Relaxed structures: Fd-3m NdMg2(111) on F-43m BAs(111)B

4 cells of NdMg2(111) on 12 of BAs(111)B, with [1-10] along [1-21]; the film is strained by −4.3% and −4.3% in the plane and +3.5% along its normal. The learned potential PET-MAD placed the film on the substrate, for up to three pairs of terminations. DFT then relaxed up to 6 Å on each side of the interface, with the rest of the substrate held and the rest of the film rigid, and the same atoms of each slab alone.

The interface (96 As, 96 B, 48 Mg and 24 Nd atoms), relaxed in r2SCAN+rVV10:
264
Lattice="0 11.7097 0 -10.1409 -5.8548 0 0 0 50.4" pbc="T T F"
B -8.447 -4.798 7.549
B -10.07 -1.989 7.548
B -5.067 1.057 7.549
B -6.69 3.866 7.548
B -1.687 6.912 7.549
B -3.31 9.72 7.548
B -6.825 -1.984 7.55
B -3.445 3.871 7.55
B -0.064 9.726 7.55
As -8.448 -0.839 7.69
As -1.688 -0.839 7.69
As -10.026 1.893 7.689
As -6.873 1.886 7.692
As -3.265 1.893 7.689
As -0.113 1.885 7.692
As -5.068 5.016 7.69
As -6.646 7.748 7.689
As -3.493 7.74 7.692
As -5.067 -0.972 7.751
As -8.447 4.883 7.751
As -1.687 4.883 7.751
B -8.447 -0.965 9.838
B -1.687 -0.965 9.838
B -10.131 1.949 9.84
B -6.765 1.949 9.839
B -3.371 1.949 9.84
B -0.004 1.949 9.839
B -5.067 4.89 9.838
B -6.751 7.804 9.84
B -3.385 7.804 9.839
B -5.067 -0.973 9.896
B -8.447 4.881 9.896
B -1.687 4.881 9.896
As -8.448 -2.924 10.531
As -10.134 0.005 10.545
As -6.761 0.005 10.545
As -3.373 0.005 10.545
As -0.001 0.005 10.545
As -8.448 2.926 10.545
As -5.068 2.931 10.531
As -1.688 2.926 10.545
As -6.753 5.86 10.545
As -3.381 5.86 10.545
As -5.068 8.781 10.545
As -1.687 8.786 10.531
B -8.451 -2.927 12.602
B -5.07 -2.927 12.602
B -6.761 0 12.602
B -3.38 0 12.602
B 0 0 12.602
B -8.451 2.927 12.602
B -5.07 2.927 12.602
B -1.69 2.927 12.602
B -6.761 5.855 12.602
B -3.38 5.855 12.602
B 0 5.855 12.602
B -1.69 8.782 12.602
As -8.451 -4.879 13.293
As -6.761 -1.952 13.293
As -3.38 -1.952 13.293
As -8.451 0.976 13.293
As -5.07 0.976 13.293
As -1.69 0.976 13.293
As -6.761 3.903 13.293
As -3.38 3.903 13.293
As 0 3.903 13.293
As -5.07 6.831 13.293
As -1.69 6.831 13.293
As 0 9.758 13.293
B -8.451 -4.879 15.362
B -6.761 -1.952 15.362
B -3.38 -1.952 15.362
B -8.451 0.976 15.362
B -5.07 0.976 15.362
B -1.69 0.976 15.362
B -6.761 3.903 15.362
B -3.38 3.903 15.362
B 0 3.903 15.362
B -5.07 6.831 15.362
B -1.69 6.831 15.362
B 0 9.758 15.362
As -6.761 -3.903 16.052
As -8.451 -0.976 16.052
As -5.07 -0.976 16.052
As -1.69 -0.976 16.052
As -6.761 1.952 16.052
As -3.38 1.952 16.052
As 0 1.952 16.052
As -8.451 4.879 16.052
As -5.07 4.879 16.052
As -1.69 4.879 16.052
As -3.38 7.807 16.052
As 0 7.807 16.052
B -6.761 -3.903 18.122
B -8.451 -0.976 18.122
B -5.07 -0.976 18.122
B -1.69 -0.976 18.122
B -6.761 1.952 18.122
B -3.38 1.952 18.122
B 0 1.952 18.122
B -8.451 4.879 18.122
B -5.07 4.879 18.122
B -1.69 4.879 18.122
B -3.38 7.807 18.122
B 0 7.806 18.122
As -8.451 -2.927 18.812
As -5.07 -2.927 18.812
As -6.761 0 18.812
As -3.38 0 18.812
As 0 0 18.812
As -8.451 2.927 18.812
As -5.07 2.927 18.812
As -1.69 2.927 18.812
As -6.761 5.855 18.812
As -3.38 5.855 18.812
As 0 5.855 18.812
As -1.69 8.782 18.812
B -8.451 -2.927 20.882
B -5.07 -2.927 20.882
B -6.761 0 20.882
B -3.38 0 20.882
B 0 0 20.882
B -8.451 2.927 20.882
B -5.07 2.927 20.882
B -1.69 2.927 20.882
B -6.761 5.855 20.882
B -3.38 5.855 20.882
B 0 5.855 20.882
B -1.69 8.782 20.882
As -8.451 -4.879 21.573
As -6.761 -1.952 21.573
As -3.38 -1.952 21.573
As -8.451 0.976 21.573
As -5.07 0.976 21.573
As -1.69 0.976 21.573
As -6.761 3.903 21.573
As -3.38 3.903 21.573
As 0 3.903 21.573
As -5.07 6.831 21.573
As -1.69 6.831 21.573
As 0 9.758 21.573
B -8.456 -4.882 23.64
B -6.764 -1.949 23.645
B -3.383 -1.934 23.629
B -6.774 3.898 23.629
B -3.373 3.898 23.646
B -5.076 6.833 23.604
B -1.682 6.824 23.634
B -0.013 9.747 23.633
B -10.138 -1.947 23.658
B -8.435 0.972 23.654
B -5.064 0.982 23.659
B -1.676 0.983 23.667
As -3.382 7.816 24.245
As -5.074 -0.971 24.334
As -10.128 1.939 24.318
As -8.476 4.864 24.303
As -5.081 4.881 24.262
As -6.761 7.802 24.299
As -10.12 -3.887 24.373
As -8.449 -0.98 24.357
As -1.692 -0.975 24.354
As -3.368 1.95 24.354
As -6.75 1.96 24.37
As -1.69 4.879 24.364
B -3.404 7.83 26.249
B -8.509 4.846 26.346
B -5.106 4.918 26.283
B -6.743 7.775 26.346
B -8.448 -0.979 26.437
B -5.088 -0.968 26.405
B -1.708 -0.968 26.447
B -10.12 1.925 26.377
B -3.353 1.959 26.43
B -10.101 -3.88 26.478
B -6.754 1.988 26.473
B -1.71 4.886 26.456
As -6.844 5.788 26.998
As -3.479 5.943 27.02
As -1.716 8.693 27.016
As -5.045 8.763 27.048
As -4.989 3.04 27.097
As -10.117 5.862 27.145
As -8.33 -2.929 27.195
As -10.121 0.018 27.196
As -6.764 0.004 27.167
As -3.422 0.015 27.188
As -8.502 2.942 27.179
As -1.67 2.905 27.225
B -1.788 8.216 28.96
B -4.707 3.628 29.08
B -7.661 -3.002 29.284
Nd -5.653 6.905 29.282
Nd -2.063 5.101 29.37
Nd -1.635 10.684 29.416
Mg -8.542 -0.913 29.481
Nd -6.658 2.05 29.453
Nd -5.227 -1.278 29.601
Mg -8.2 4.919 29.64
Nd -9.977 -3.975 29.764
Mg -3.327 1.879 29.836
Nd -9.835 1.889 30.225
Mg -3.108 7.917 30.613
Nd -4.853 4.526 31.355
Mg -7.487 -2.769 31.683
Mg -9.964 -1.157 32.289
Mg -9.954 4.838 32.32
Mg -7.429 0.208 32.363
Mg -2.386 0.303 32.385
Mg -2.208 3.144 32.533
Mg -7.444 6.17 32.512
Mg -4.931 1.575 32.579
Mg -7.557 3.166 32.621
Mg -2.299 6.182 32.717
Mg -4.948 7.707 32.673
Mg -2.234 9.175 32.806
Nd -9.885 -4.046 34.433
Nd -4.904 -1.185 34.518
Nd -9.951 1.786 34.528
Nd -4.892 4.681 34.639
Mg -6.573 1.786 35.071
Mg -1.503 4.714 35.071
Mg -6.573 7.641 35.071
Mg -1.503 10.569 35.071
Nd -8.263 -1.138 35.636
Nd -3.193 1.79 35.636
Nd -8.263 4.717 35.636
Nd -3.193 7.645 35.636
Mg -8.264 -4.068 37.659
Mg -5.728 -2.605 37.657
Mg -3.194 -1.141 37.659
Mg -5.726 0.326 37.657
Mg -0.658 0.322 37.657
Mg -8.264 1.787 37.659
Mg -5.728 3.25 37.657
Mg -0.656 3.253 37.657
Mg -3.194 4.714 37.659
Mg -5.726 6.181 37.657
Mg -0.658 6.177 37.657
Mg -0.656 9.108 37.657
Nd -8.263 -1.14 39.703
Nd -3.193 1.787 39.703
Nd -8.263 4.715 39.703
Nd -3.193 7.642 39.703
Mg -9.96 -4.069 40.225
Mg -4.889 -1.142 40.225
Mg -9.96 1.785 40.225
Mg -4.889 4.713 40.225
Nd -6.588 1.786 40.818
Nd -1.517 4.713 40.818
Nd -6.588 7.64 40.818
Nd -1.517 10.568 40.818
Mg -9.128 -2.62 42.789
Mg -6.574 -1.143 42.79
Mg -9.13 0.33 42.784
Mg -4.058 0.307 42.789
Mg -1.504 1.784 42.79
Mg -9.128 3.235 42.789
Mg -4.059 3.257 42.784
Mg -6.574 4.712 42.79
Mg -9.13 6.185 42.784
Mg -4.058 6.162 42.789
Mg -1.504 7.639 42.79
Mg -4.059 9.112 42.784

The strained slab of Fd-3m NdMg2(111) alone (48 Mg and 24 Nd atoms), relaxed in r2SCAN+rVV10:
72
Lattice="0 11.7097 0 -10.1409 -5.8548 0 0 0 26.88" pbc="T T F"
Nd -6.563 1.834 6.823
Nd -1.493 4.764 6.824
Nd -6.564 7.688 6.823
Nd -1.493 10.619 6.823
Mg -8.266 -1.113 7.158
Mg -3.196 1.816 7.158
Mg -8.266 4.742 7.158
Mg -3.197 7.671 7.158
Nd -9.977 -4.07 7.965
Nd -4.906 -1.141 7.966
Nd -9.978 1.783 7.965
Nd -4.906 4.714 7.966
Mg -7.426 -2.579 9.818
Mg -9.96 -1.117 9.818
Mg -2.356 0.348 9.819
Mg -7.422 0.354 9.823
Mg -4.89 1.812 9.818
Mg -7.426 3.275 9.818
Mg -2.352 3.282 9.823
Mg -9.96 4.738 9.818
Mg -7.422 6.209 9.823
Mg -2.356 6.203 9.818
Mg -4.89 7.666 9.818
Mg -2.351 9.137 9.823
Nd -9.948 -4.019 11.845
Nd -4.878 -1.091 11.845
Nd -9.948 1.836 11.845
Nd -4.878 4.764 11.845
Mg -6.574 1.824 12.389
Mg -1.504 4.751 12.389
Mg -6.574 7.679 12.389
Mg -1.504 10.606 12.389
Nd -8.265 -1.1 12.955
Nd -3.194 1.827 12.955
Nd -8.265 4.755 12.955
Nd -3.194 7.682 12.955
Mg -8.266 -4.03 14.978
Mg -5.729 -2.568 14.975
Mg -3.195 -1.103 14.978
Mg -5.728 0.363 14.976
Mg -0.659 0.36 14.975
Mg -8.266 1.824 14.978
Mg -5.729 3.287 14.975
Mg -0.657 3.291 14.976
Mg -3.195 4.752 14.978
Mg -5.728 6.218 14.976
Mg -0.659 6.215 14.975
Mg -0.657 9.146 14.976
Nd -8.265 -1.103 17.021
Nd -3.194 1.825 17.021
Nd -8.265 4.752 17.021
Nd -3.194 7.68 17.021
Mg -9.961 -4.032 17.544
Mg -4.891 -1.104 17.544
Mg -9.961 1.823 17.544
Mg -4.891 4.75 17.544
Nd -6.589 1.823 18.136
Nd -1.518 4.75 18.136
Nd -6.589 7.678 18.136
Nd -1.518 10.605 18.136
Mg -9.129 -2.583 20.108
Mg -6.575 -1.106 20.109
Mg -4.059 0.345 20.108
Mg -9.131 0.367 20.102
Mg -1.505 1.822 20.109
Mg -9.129 3.272 20.108
Mg -4.061 3.295 20.102
Mg -6.575 4.749 20.109
Mg -9.131 6.222 20.102
Mg -4.059 6.2 20.108
Mg -1.505 7.677 20.109
Mg -4.061 9.15 20.102

The interface (96 As, 96 B, 48 Mg and 24 Nd atoms), relaxed in r2SCAN+rVV10:
264
Lattice="0 11.7097 0 -10.1409 -5.8548 0 0 0 50.4" pbc="T T F"
As -5.054 -2.908 6.733
As -8.435 2.947 6.733
As -1.674 2.947 6.733
B -6.569 -3.792 8.197
B -9.949 2.063 8.197
B -6.971 2.083 8.237
B -3.188 2.063 8.197
B -0.211 2.083 8.237
B -3.591 7.938 8.237
B -5.072 -1.219 8.278
B -8.453 4.636 8.278
B -1.692 4.636 8.278
B -8.441 -0.95 8.495
B -1.68 -0.95 8.495
B -5.06 4.905 8.495
As -10.102 -5.82 8.747
As -8.44 -2.916 8.728
As -6.722 0.035 8.747
As -3.394 0.016 8.727
As -5.06 2.938 8.728
As -6.774 5.871 8.727
As -3.341 5.89 8.747
As -0.014 5.871 8.727
As -1.679 8.793 8.728
As -5.106 -2.929 9.378
As -8.486 2.926 9.378
As -1.725 2.926 9.378
B -10.138 -5.844 10.943
B -6.758 0.011 10.943
B -3.38 0.011 10.93
B -6.76 5.865 10.93
B -3.378 5.865 10.943
B 0 5.865 10.93
B -8.455 -2.932 10.95
B -5.075 2.923 10.95
B -1.695 8.778 10.95
B -8.443 2.917 11.282
B -1.682 2.917 11.282
B -5.062 8.771 11.282
As -10.123 -1.922 11.712
As -6.778 -1.941 11.711
As -3.363 -1.922 11.712
As -8.454 0.943 11.717
As -1.693 0.943 11.717
As -5.063 0.974 11.656
As -6.743 3.933 11.712
As -3.398 3.914 11.711
As -8.443 6.829 11.656
As -5.073 6.798 11.717
As -1.682 6.829 11.656
As -0.017 9.769 11.711
B -8.451 -4.879 13.774
B -6.761 -1.952 13.774
B -3.38 -1.952 13.774
B -8.451 0.976 13.774
B -5.07 0.976 13.774
B -1.69 0.976 13.774
B -6.761 3.903 13.774
B -3.38 3.903 13.774
B 0 3.903 13.774
B -5.07 6.831 13.774
B -1.69 6.831 13.774
B 0 9.758 13.774
As -6.761 -3.903 14.464
As -8.451 -0.976 14.464
As -5.07 -0.976 14.464
As -1.69 -0.976 14.464
As -6.761 1.952 14.464
As -3.38 1.952 14.464
As 0 1.952 14.464
As -8.451 4.879 14.464
As -5.07 4.879 14.464
As -1.69 4.879 14.464
As -3.38 7.807 14.464
As 0 7.807 14.464
B -6.761 -3.903 16.534
B -8.451 -0.976 16.534
B -5.07 -0.976 16.534
B -1.69 -0.976 16.534
B -6.761 1.952 16.534
B -3.38 1.952 16.534
B 0 1.952 16.534
B -8.451 4.879 16.534
B -5.07 4.879 16.534
B -1.69 4.879 16.534
B -3.38 7.807 16.534
B 0 7.806 16.534
As -8.451 -2.927 17.224
As -5.07 -2.927 17.224
As -6.761 0 17.224
As -3.38 0 17.224
As 0 0 17.224
As -8.451 2.927 17.224
As -5.07 2.927 17.224
As -1.69 2.927 17.224
As -6.761 5.855 17.224
As -3.38 5.855 17.224
As 0 5.855 17.224
As -1.69 8.782 17.224
B -8.451 -2.927 19.294
B -5.07 -2.927 19.294
B -6.761 0 19.294
B -3.38 0 19.294
B 0 0 19.294
B -8.451 2.927 19.294
B -5.07 2.927 19.294
B -1.69 2.927 19.294
B -6.761 5.855 19.294
B -3.38 5.855 19.294
B 0 5.855 19.294
B -1.69 8.782 19.294
As -8.451 -4.879 19.984
As -6.761 -1.952 19.984
As -3.38 -1.952 19.984
As -8.451 0.976 19.984
As -5.07 0.976 19.984
As -1.69 0.976 19.984
As -6.761 3.903 19.984
As -3.38 3.903 19.984
As 0 3.903 19.984
As -5.07 6.831 19.984
As -1.69 6.831 19.984
As 0 9.758 19.984
B -8.451 -4.879 22.054
B -6.761 -1.952 22.054
B -3.38 -1.952 22.054
B -8.451 0.976 22.054
B -5.07 0.976 22.054
B -1.69 0.976 22.054
B -6.761 3.903 22.054
B -3.38 3.903 22.054
B 0 3.903 22.054
B -5.07 6.831 22.054
B -1.69 6.831 22.054
B 0 9.758 22.054
As -6.761 -3.903 22.744
As -8.451 -0.976 22.744
As -5.07 -0.976 22.744
As -1.69 -0.976 22.744
As -6.761 1.952 22.744
As -3.38 1.952 22.744
As 0 1.952 22.744
As -8.451 4.879 22.744
As -5.07 4.879 22.744
As -1.69 4.879 22.744
As -3.38 7.807 22.744
As 0 7.806 22.744
B -3.386 1.957 24.701
B -6.752 7.809 24.702
B -0.002 7.8 24.702
B -0.004 1.941 24.849
B -8.457 4.889 24.849
B -1.677 10.737 24.849
B -8.45 -0.969 24.871
B -5.077 -0.977 24.87
B -6.753 1.948 24.87
B -5.067 4.875 24.872
B -1.683 4.883 24.872
B -3.385 7.81 24.872
As -8.415 -2.961 25.464
As -3.368 0.047 25.464
As -8.496 2.913 25.464
As -1.73 2.892 25.495
As -6.769 5.908 25.495
As -3.377 5.856 25.525
As -1.639 8.766 25.496
As -10.14 -5.855 25.554
As -5.125 -2.952 25.558
As -6.761 0 25.561
As -10.134 0.062 25.557
As -5.019 2.894 25.556
B -7.741 -3.372 27.345
B -3.351 0.837 27.343
B -9.187 2.534 27.345
B -2.408 2.465 27.393
B -6.802 6.707 27.395
B -0.93 8.393 27.394
B -5.908 -3.375 27.49
B -10.108 0.947 27.489
B -4.265 2.428 27.488
B -10.14 -5.855 27.623
B -6.758 0.002 27.623
B -3.379 5.856 27.563
As -8.536 -4.843 28.496
As -7.088 -1.851 28.546
As -4.99 0.64 28.547
As -1.679 0.885 28.493
As -8.199 1.211 28.549
As -10.065 3.957 28.494
As -3.163 4.003 28.509
As -5.093 6.591 28.512
As -1.883 6.97 28.51
Nd -4.833 -2.738 30.248
Nd -5.363 3.05 30.234
Nd -10.101 -0.289 30.26
Mg -1.742 2.84 30.683
Mg -6.821 5.948 30.686
Mg -1.592 8.785 30.684
Nd -0.011 11.702 30.719
Mg -6.758 0.002 30.862
Nd -8.33 -2.868 31.24
Nd -3.508 0.07 31.243
Nd -3.394 5.858 31.17
Nd -8.466 2.773 31.259
Mg -3.431 2.944 33.199
Mg -0.848 7.272 33.206
Mg -5.885 7.355 33.22
Mg -5.881 -1.452 33.34
Mg -8.467 -0.032 33.337
Mg -5.941 1.494 33.342
Mg -5.962 4.422 33.289
Mg -0.854 4.351 33.294
Mg -3.339 8.799 33.292
Mg -0.919 1.454 33.42
Mg -8.433 5.918 33.421
Mg -0.811 10.199 33.427
Nd -3.375 5.868 35.233
Nd -8.435 -2.902 35.296
Nd -3.392 0.02 35.308
Nd -8.445 2.936 35.307
Mg -10.138 -5.841 35.871
Mg -5.068 -2.913 35.871
Mg -10.138 0.014 35.871
Mg -5.068 2.941 35.871
Nd -6.758 0.017 36.436
Nd -1.688 2.945 36.436
Nd -6.758 5.872 36.436
Nd -1.688 8.799 36.436
Mg -9.293 -4.378 38.456
Mg -6.759 -2.913 38.459
Mg -4.223 -1.45 38.456
Mg -9.291 -1.447 38.457
Mg -1.689 0.014 38.459
Mg -9.293 1.477 38.456
Mg -4.221 1.481 38.457
Mg -6.759 2.942 38.459
Mg -9.291 4.408 38.457
Mg -4.223 4.405 38.456
Mg -1.689 5.869 38.459
Mg -4.221 7.335 38.457
Nd -6.758 0.015 40.502
Nd -1.687 2.942 40.502
Nd -6.758 5.87 40.502
Nd -1.687 8.797 40.502
Mg -8.454 -2.914 41.025
Mg -3.384 0.013 41.025
Mg -8.454 2.94 41.025
Mg -3.384 5.868 41.025
Nd -5.082 -2.914 41.617
Nd -0.012 0.013 41.617
Nd -5.082 2.941 41.617
Nd -0.012 5.868 41.617
Mg -7.624 -4.37 43.583
Mg -10.139 -2.916 43.59
Mg -7.623 -1.465 43.589
Mg -2.554 -1.443 43.583
Mg -5.069 0.012 43.59
Mg -7.624 1.485 43.583
Mg -2.552 1.462 43.589
Mg -10.139 2.939 43.59
Mg -7.623 4.39 43.589
Mg -2.554 4.412 43.583
Mg -5.069 5.867 43.59
Mg -2.552 7.317 43.589

The interface (96 As, 96 B, 48 Mg and 24 Nd atoms), relaxed in r2SCAN+rVV10:
264
Lattice="0 11.7097 0 -10.1409 -5.8548 0 0 0 50.4" pbc="T T F"
As -5.054 -2.908 6.634
As -8.435 2.947 6.634
As -1.674 2.947 6.634
B -6.569 -3.792 8.098
B -9.949 2.063 8.098
B -6.971 2.083 8.137
B -3.188 2.063 8.098
B -0.211 2.083 8.137
B -3.591 7.938 8.137
B -5.072 -1.219 8.179
B -8.453 4.636 8.179
B -1.692 4.636 8.179
B -8.441 -0.95 8.396
B -1.68 -0.95 8.396
B -5.06 4.905 8.396
As -10.102 -5.82 8.648
As -8.44 -2.916 8.629
As -6.722 0.035 8.648
As -3.394 0.016 8.628
As -5.06 2.938 8.629
As -6.774 5.871 8.628
As -3.341 5.89 8.648
As -0.014 5.871 8.628
As -1.679 8.793 8.629
As -5.106 -2.929 9.279
As -8.486 2.926 9.279
As -1.725 2.926 9.279
B -10.138 -5.844 10.844
B -6.758 0.011 10.844
B -3.38 0.011 10.831
B -6.76 5.865 10.831
B -3.378 5.865 10.844
B 0 5.865 10.831
B -8.455 -2.932 10.851
B -5.075 2.923 10.851
B -1.695 8.778 10.851
B -8.443 2.917 11.183
B -1.682 2.917 11.183
B -5.062 8.771 11.183
As -10.123 -1.922 11.613
As -6.778 -1.941 11.612
As -3.363 -1.922 11.613
As -8.454 0.943 11.617
As -1.693 0.943 11.617
As -5.063 0.974 11.557
As -6.743 3.933 11.613
As -3.398 3.914 11.612
As -8.443 6.829 11.557
As -5.073 6.798 11.617
As -1.682 6.829 11.557
As -0.017 9.769 11.612
B -8.451 -4.879 13.675
B -6.761 -1.952 13.675
B -3.38 -1.952 13.675
B -8.451 0.976 13.675
B -5.07 0.976 13.675
B -1.69 0.976 13.675
B -6.761 3.903 13.675
B -3.38 3.903 13.675
B 0 3.903 13.675
B -5.07 6.831 13.675
B -1.69 6.831 13.675
B 0 9.758 13.675
As -6.761 -3.903 14.365
As -8.451 -0.976 14.365
As -5.07 -0.976 14.365
As -1.69 -0.976 14.365
As -6.761 1.952 14.365
As -3.38 1.952 14.365
As 0 1.952 14.365
As -8.451 4.879 14.365
As -5.07 4.879 14.365
As -1.69 4.879 14.365
As -3.38 7.807 14.365
As 0 7.807 14.365
B -6.761 -3.903 16.435
B -8.451 -0.976 16.435
B -5.07 -0.976 16.435
B -1.69 -0.976 16.435
B -6.761 1.952 16.435
B -3.38 1.952 16.435
B 0 1.952 16.435
B -8.451 4.879 16.435
B -5.07 4.879 16.435
B -1.69 4.879 16.435
B -3.38 7.807 16.435
B 0 7.806 16.435
As -8.451 -2.927 17.125
As -5.07 -2.927 17.125
As -6.761 0 17.125
As -3.38 0 17.125
As 0 0 17.125
As -8.451 2.927 17.125
As -5.07 2.927 17.125
As -1.69 2.927 17.125
As -6.761 5.855 17.125
As -3.38 5.855 17.125
As 0 5.855 17.125
As -1.69 8.782 17.125
B -8.451 -2.927 19.195
B -5.07 -2.927 19.195
B -6.761 0 19.195
B -3.38 0 19.195
B 0 0 19.195
B -8.451 2.927 19.195
B -5.07 2.927 19.195
B -1.69 2.927 19.195
B -6.761 5.855 19.195
B -3.38 5.855 19.195
B 0 5.855 19.195
B -1.69 8.782 19.195
As -8.451 -4.879 19.885
As -6.761 -1.952 19.885
As -3.38 -1.952 19.885
As -8.451 0.976 19.885
As -5.07 0.976 19.885
As -1.69 0.976 19.885
As -6.761 3.903 19.885
As -3.38 3.903 19.885
As 0 3.903 19.885
As -5.07 6.831 19.885
As -1.69 6.831 19.885
As 0 9.758 19.885
B -8.451 -4.879 21.955
B -6.761 -1.952 21.955
B -3.38 -1.952 21.955
B -8.451 0.976 21.955
B -5.07 0.976 21.955
B -1.69 0.976 21.955
B -6.761 3.903 21.955
B -3.38 3.903 21.955
B 0 3.903 21.955
B -5.07 6.831 21.955
B -1.69 6.831 21.955
B 0 9.758 21.955
As -6.761 -3.903 22.645
As -8.451 -0.976 22.645
As -5.07 -0.976 22.645
As -1.69 -0.976 22.645
As -6.761 1.952 22.645
As -3.38 1.952 22.645
As 0 1.952 22.645
As -8.451 4.879 22.645
As -5.07 4.879 22.645
As -1.69 4.879 22.645
As -3.38 7.807 22.645
As 0 7.806 22.645
B -6.764 -3.896 24.604
B -3.374 1.951 24.604
B -0.005 7.801 24.605
B -8.452 -0.976 24.759
B -5.068 -0.971 24.759
B -6.762 1.94 24.767
B 0 1.951 24.759
B -8.461 4.883 24.767
B -5.061 4.885 24.767
B -1.691 4.879 24.759
B -3.388 7.808 24.758
B -1.688 10.727 24.758
As -8.407 -2.947 25.415
As -5.124 -2.941 25.411
As -6.763 -0.018 25.44
As -0.016 0.009 25.439
As -3.365 0.052 25.409
As -8.5 2.898 25.405
As -5.023 2.9 25.403
As -1.729 2.899 25.414
As -6.761 5.911 25.403
As -3.365 5.864 25.441
As -0.006 5.903 25.417
As -1.653 8.742 25.41
B -7.692 -3.332 27.336
B -5.845 -3.323 27.322
B -3.336 0.866 27.321
B -9.22 2.486 27.301
B -4.308 2.482 27.301
B -2.42 2.472 27.332
B -6.76 6.738 27.3
B -0.033 6.713 27.337
B -0.966 8.308 27.323
B -6.757 -0.061 27.487
B -0.053 0.025 27.486
B -3.333 5.887 27.488
As -5.139 0.911 28.33
As -8.352 0.951 28.348
As -3.411 4 28.346
As -8.52 6.752 28.346
As -4.987 6.798 28.329
As -0.021 9.846 28.329
As -1.649 0.935 28.544
As -6.747 -1.897 28.552
As -1.75 6.817 28.552
Mg -8.928 -3.175 30.278
Mg -9.717 -0.29 30.282
Mg -1.671 3.436 30.284
Mg -4.077 -0.387 30.417
Mg -4.42 8.396 30.401
Mg -1.707 9.569 30.398
Mg -4.643 2.605 30.503
Mg -8.981 2.69 30.511
Mg -6.716 6.385 30.507
Mg -6.808 0.819 30.719
Mg -4.1 5.406 30.71
Mg -9.417 5.458 30.711
Nd -6.739 -2.005 32.387
Nd -1.754 0.938 32.374
Nd -1.708 6.896 32.372
Nd -6.783 3.877 32.672
Mg -3.394 -1.941 32.929
Mg -8.448 -4.82 33.011
Mg -8.521 0.953 33.014
Mg -3.325 3.876 33.01
Nd -10.125 -1.942 33.161
Nd -5.072 0.999 33.527
Nd -5.049 6.843 33.523
Nd -0.007 9.775 33.529
Mg -10.139 -4.863 35.535
Mg -7.602 -3.4 35.532
Mg -5.068 -1.935 35.535
Mg -7.601 -0.469 35.533
Mg -2.532 -0.473 35.532
Mg -10.139 0.992 35.535
Mg -7.602 2.455 35.532
Mg -2.53 2.458 35.533
Mg -5.068 3.919 35.535
Mg -7.601 5.386 35.533
Mg -2.532 5.382 35.532
Mg -2.53 8.313 35.533
Nd -10.131 -1.937 37.554
Nd -5.061 0.99 37.554
Nd -10.131 3.918 37.554
Nd -5.061 6.845 37.554
Mg -6.757 -1.936 38.117
Mg -1.687 0.992 38.117
Mg -6.757 3.919 38.117
Mg -1.687 6.846 38.117
Nd -8.447 -4.86 38.682
Nd -3.377 -1.933 38.682
Nd -8.447 0.995 38.682
Nd -3.377 3.922 38.682
Mg -5.912 -3.4 40.711
Mg -8.445 -1.937 40.718
Mg -5.91 -0.475 40.714
Mg -0.841 -0.472 40.711
Mg -3.375 0.991 40.718
Mg -5.912 2.455 40.711
Mg -0.839 2.452 40.714
Mg -8.445 3.918 40.718
Mg -5.91 5.379 40.714
Mg -0.841 5.383 40.711
Mg -3.375 6.846 40.718
Mg -0.839 8.307 40.714
Nd -8.441 -4.862 42.698
Nd -3.371 -1.935 42.698
Nd -8.441 0.993 42.698
Nd -3.371 3.92 42.698
Mg -5.072 0.989 43.386
Mg -0.002 3.916 43.386
Mg -5.072 6.844 43.386
Mg -0.002 9.771 43.386
Nd -6.765 -1.944 43.742
Nd -1.695 0.984 43.742
Nd -6.765 3.911 43.742
Nd -1.695 6.839 43.742

The strained slab of Fd-3m NdMg2(111) alone (48 Mg and 24 Nd atoms), relaxed in r2SCAN+rVV10:
72
Lattice="0 11.7097 0 -10.1409 -5.8548 0 0 0 26.88" pbc="T T F"
Mg -9.327 -3.43 6.79
Mg -9.325 -0.472 6.785
Mg -4.256 -0.503 6.79
Mg -6.817 0.977 6.79
Mg -9.327 2.425 6.79
Mg -4.255 2.456 6.785
Mg -1.746 3.905 6.79
Mg -9.325 5.383 6.785
Mg -4.256 5.352 6.79
Mg -6.817 6.832 6.79
Mg -4.255 8.311 6.785
Mg -1.746 9.759 6.79
Nd -6.801 -1.952 8.817
Nd -1.731 0.975 8.817
Nd -6.801 3.903 8.817
Nd -1.731 6.83 8.817
Mg -8.489 -4.876 9.344
Mg -3.418 -1.949 9.344
Mg -8.489 0.979 9.344
Mg -3.418 3.906 9.344
Nd -5.102 0.986 9.835
Nd -0.032 3.913 9.835
Nd -5.102 6.841 9.835
Nd -0.032 9.768 9.835
Mg -7.636 -3.403 11.899
Mg -5.102 -1.939 11.902
Mg -7.634 -0.472 11.9
Mg -2.565 -0.476 11.899
Mg -0.031 0.989 11.902
Mg -7.636 2.452 11.899
Mg -2.563 2.455 11.9
Mg -5.102 3.916 11.902
Mg -7.634 5.383 11.9
Mg -2.565 5.379 11.899
Mg -0.031 6.844 11.902
Mg -2.563 8.31 11.9
Nd -5.094 0.987 13.921
Nd -0.023 3.915 13.921
Nd -5.094 6.842 13.921
Nd -0.023 9.77 13.921
Mg -6.791 -1.939 14.484
Mg -1.72 0.989 14.484
Mg -6.791 3.916 14.484
Mg -1.72 6.843 14.484
Nd -8.481 -4.863 15.049
Nd -3.41 -1.936 15.049
Nd -8.481 0.992 15.049
Nd -3.41 3.919 15.049
Mg -5.945 -3.403 17.078
Mg -8.479 -1.94 17.085
Mg -5.943 -0.478 17.081
Mg -0.875 -0.475 17.078
Mg -3.408 0.988 17.085
Mg -0.873 2.449 17.081
Mg -5.945 2.452 17.078
Mg -8.479 3.915 17.085
Mg -5.943 5.376 17.081
Mg -0.875 5.379 17.078
Mg -3.408 6.842 17.085
Mg -0.873 8.304 17.081
Nd -8.475 -4.865 19.065
Nd -3.404 -1.938 19.065
Nd -8.475 0.99 19.065
Nd -3.404 3.917 19.065
Mg -5.106 0.986 19.753
Mg -0.035 3.913 19.753
Mg -5.106 6.84 19.753
Mg -0.035 9.768 19.753
Nd -6.799 -1.947 20.11
Nd -1.728 0.981 20.11
Nd -6.799 3.908 20.11
Nd -1.728 6.836 20.11
